Relaxed structures from a DFT study of B at the (11-24)[1-100] symmetric tilt grain boundary in hcp Ru

They can include metastable forms and reference structures, such as a clean host or a free molecule. Learned potentials proposed many of the starting structures, and made any amorphous part.

A slab (1 B and 120 Ru atoms, net moment 6.6 μB), relaxed in r2SCAN with the first 20 atoms held:
121
Lattice="4.6836 -6.8859 0 4.6836 6.8859 0 0 0 37.31" pbc="T T F"
Ru 4.282 -0.715 16.455
Ru 2.748 2.728 16.455
Ru 7.431 2.728 16.455
Ru 4.282 6.171 16.455
Ru 5.079 -5.176 17.073
Ru 1.951 -1.733 17.073
Ru 6.635 -1.733 17.073
Ru 5.079 1.71 17.073
Ru 4.288 -2.728 18.237
Ru 2.741 0.715 18.237
Ru 7.425 0.715 18.237
Ru 4.289 4.158 18.237
Ru 5.077 -5.18 19.399
Ru 1.953 -1.737 19.399
Ru 6.638 -1.737 19.399
Ru 5.076 1.706 19.399
Ru 4.279 -0.718 20.015
Ru 2.751 2.725 20.015
Ru 7.434 2.725 20.015
Ru 4.279 6.168 20.015
Ru 4.287 -1.722 6.493
Ru 2.744 1.72 6.493
Ru 7.427 1.72 6.493
Ru 4.287 5.163 6.493
Ru 5.06 -6.206 7.266
Ru 1.97 -2.763 7.266
Ru 6.654 -2.763 7.266
Ru 5.059 0.68 7.266
Ru 4.314 -3.807 7.983
Ru 2.715 -0.365 7.982
Ru 7.399 -0.365 7.982
Ru 4.314 3.079 7.983
Ru 5.087 -1.439 8.863
Ru 1.944 2.005 8.863
Ru 6.628 2.005 8.863
Ru 5.087 5.447 8.863
Ru 4.294 -5.95 9.701
Ru 2.736 -2.508 9.701
Ru 7.42 -2.508 9.701
Ru 4.294 0.936 9.701
Ru 5.073 -3.574 10.541
Ru 1.957 -0.13 10.541
Ru 6.641 -0.13 10.541
Ru 5.073 3.312 10.541
Ru 4.295 -1.191 11.364
Ru 2.735 2.251 11.365
Ru 7.418 2.251 11.365
Ru 4.295 5.694 11.364
Ru 5.087 -5.691 12.215
Ru 1.944 -2.248 12.215
Ru 6.628 -2.248 12.215
Ru 5.087 1.195 12.215
Ru 4.302 -3.312 13.053
Ru 2.728 0.132 13.053
Ru 7.412 0.132 13.053
Ru 4.302 3.574 13.053
Ru 5.075 -0.923 13.898
Ru 1.955 2.52 13.898
Ru 6.639 2.521 13.898
Ru 5.075 5.963 13.898
Ru 4.259 -5.429 14.676
Ru 2.771 -1.986 14.677
Ru 7.455 -1.987 14.677
Ru 4.259 1.457 14.676
Ru 5.048 -3.057 15.612
Ru 1.982 0.387 15.612
Ru 6.666 0.387 15.612
Ru 5.048 3.83 15.612
Ru 5.046 -3.054 20.855
Ru 1.984 0.389 20.855
Ru 6.668 0.389 20.855
Ru 5.046 3.832 20.855
Ru 4.259 -5.437 21.795
Ru 2.772 -1.994 21.795
Ru 7.455 -1.994 21.796
Ru 4.26 1.45 21.796
Ru 5.076 -0.931 22.574
Ru 1.956 2.513 22.576
Ru 6.64 2.512 22.577
Ru 5.076 5.953 22.576
Ru 4.302 -3.317 23.428
Ru 2.726 0.127 23.426
Ru 7.412 0.125 23.428
Ru 4.305 3.569 23.427
Ru 5.082 -5.681 24.242
Ru 1.948 -2.241 24.244
Ru 6.631 -2.239 24.241
Ru 5.084 1.205 24.246
Ru 4.291 -1.198 25.104
Ru 2.737 2.245 25.108
Ru 7.419 2.243 25.116
Ru 4.296 5.688 25.112
Ru 5.079 -3.58 25.932
Ru 1.95 -0.135 25.936
Ru 6.64 -0.136 25.94
Ru 5.075 3.302 25.945
Ru 4.303 -5.959 26.776
Ru 2.727 -2.513 26.772
Ru 7.421 -2.512 26.761
Ru 4.297 0.932 26.778
Ru 5.07 -1.424 27.583
Ru 1.959 2.009 27.599
Ru 6.629 1.993 27.614
Ru 5.083 5.444 27.591
Ru 4.293 -3.821 28.44
Ru 2.742 -0.399 28.447
Ru 7.419 -0.388 28.464
Ru 4.294 3.044 28.462
Ru 5.075 -6.175 29.305
Ru 1.966 -2.765 29.325
Ru 6.614 -2.733 29.299
Ru 5.037 0.69 29.33
Ru 4.294 -1.704 30.038
Ru 2.69 1.737 30.095
Ru 7.453 1.734 30.072
Ru 4.334 5.199 30.079
Ru 5.015 -4.103 30.83
Ru 1.959 -0.668 30.825
Ru 6.607 -0.637 30.838
Ru 5.12 2.756 30.852
B 3.199 3.616 30.907

A slab (1 B and 119 Ru atoms, net moment 6.4 μB), relaxed in r2SCAN with the first 20 atoms held:
120
Lattice="4.6836 -6.8859 0 4.6836 6.8859 0 0 0 37.31" pbc="T T F"
Ru 4.282 -0.715 16.455
Ru 2.748 2.728 16.455
Ru 7.431 2.728 16.455
Ru 4.282 6.171 16.455
Ru 5.079 -5.176 17.073
Ru 1.951 -1.733 17.073
Ru 6.635 -1.733 17.073
Ru 5.079 1.71 17.073
Ru 4.288 -2.728 18.237
Ru 2.741 0.715 18.237
Ru 7.425 0.715 18.237
Ru 4.289 4.158 18.237
Ru 5.077 -5.18 19.399
Ru 1.953 -1.737 19.399
Ru 6.638 -1.737 19.399
Ru 5.076 1.706 19.399
Ru 4.279 -0.718 20.015
Ru 2.751 2.725 20.015
Ru 7.434 2.725 20.015
Ru 4.279 6.168 20.015
Ru 4.287 -1.723 6.493
Ru 2.744 1.72 6.493
Ru 7.427 1.72 6.493
Ru 4.287 5.163 6.493
Ru 5.059 -6.206 7.266
Ru 1.97 -2.763 7.266
Ru 6.654 -2.763 7.266
Ru 5.059 0.68 7.266
Ru 4.314 -3.807 7.983
Ru 2.715 -0.365 7.982
Ru 7.399 -0.365 7.982
Ru 4.314 3.079 7.983
Ru 5.087 -1.439 8.863
Ru 1.944 2.005 8.863
Ru 6.628 2.004 8.863
Ru 5.087 5.447 8.863
Ru 4.294 -5.95 9.701
Ru 2.736 -2.508 9.701
Ru 7.42 -2.508 9.701
Ru 4.294 0.935 9.701
Ru 5.073 -3.574 10.542
Ru 1.957 -0.13 10.541
Ru 6.641 -0.13 10.541
Ru 5.073 3.312 10.542
Ru 4.295 -1.192 11.364
Ru 2.735 2.251 11.364
Ru 7.418 2.251 11.365
Ru 4.295 5.694 11.364
Ru 5.087 -5.692 12.215
Ru 1.944 -2.248 12.215
Ru 6.628 -2.248 12.215
Ru 5.086 1.194 12.215
Ru 4.302 -3.312 13.053
Ru 2.729 0.132 13.053
Ru 7.412 0.132 13.053
Ru 4.302 3.574 13.053
Ru 5.075 -0.923 13.898
Ru 1.955 2.52 13.898
Ru 6.639 2.52 13.898
Ru 5.075 5.963 13.898
Ru 4.259 -5.429 14.677
Ru 2.771 -1.987 14.677
Ru 7.455 -1.987 14.677
Ru 4.259 1.457 14.677
Ru 5.048 -3.056 15.612
Ru 1.982 0.387 15.611
Ru 6.666 0.386 15.612
Ru 5.048 3.83 15.612
Ru 5.047 -3.055 20.858
Ru 1.984 0.387 20.857
Ru 6.667 0.388 20.855
Ru 5.047 3.833 20.855
Ru 4.258 -5.435 21.794
Ru 2.772 -1.99 21.794
Ru 7.455 -1.991 21.795
Ru 4.261 1.45 21.796
Ru 5.075 -0.932 22.579
Ru 1.957 2.514 22.578
Ru 6.638 2.512 22.577
Ru 5.077 5.956 22.575
Ru 4.303 -3.314 23.427
Ru 2.728 0.127 23.427
Ru 7.409 0.128 23.422
Ru 4.304 3.57 23.424
Ru 5.086 -5.683 24.239
Ru 1.945 -2.247 24.249
Ru 6.63 -2.239 24.245
Ru 5.083 1.198 24.25
Ru 4.302 -1.201 25.122
Ru 2.738 2.247 25.111
Ru 7.416 2.246 25.105
Ru 4.29 5.691 25.103
Ru 5.079 -3.581 25.947
Ru 1.956 -0.13 25.935
Ru 6.63 -0.133 25.935
Ru 5.074 3.304 25.938
Ru 4.305 -5.941 26.747
Ru 2.732 -2.513 26.768
Ru 7.407 -2.508 26.784
Ru 4.3 0.929 26.766
Ru 5.08 -1.442 27.622
Ru 1.948 2.001 27.607
Ru 6.634 2.001 27.606
Ru 5.076 5.451 27.59
Ru 2.743 -0.391 28.446
Ru 4.28 3.088 28.44
Ru 4.287 -3.848 28.455
Ru 7.435 -0.365 28.463
Ru 5.06 -6.193 29.292
Ru 1.923 -2.748 29.304
Ru 5.055 0.702 29.328
Ru 6.666 -2.785 29.354
Ru 7.391 1.796 30.049
Ru 4.375 5.182 30.008
Ru 4.25 -1.775 30.101
B 6.178 -0.88 30.059
Ru 2.731 1.725 30.067
Ru 5.07 -4.172 30.819
Ru 1.968 -0.643 30.814
Ru 5.081 2.782 30.817
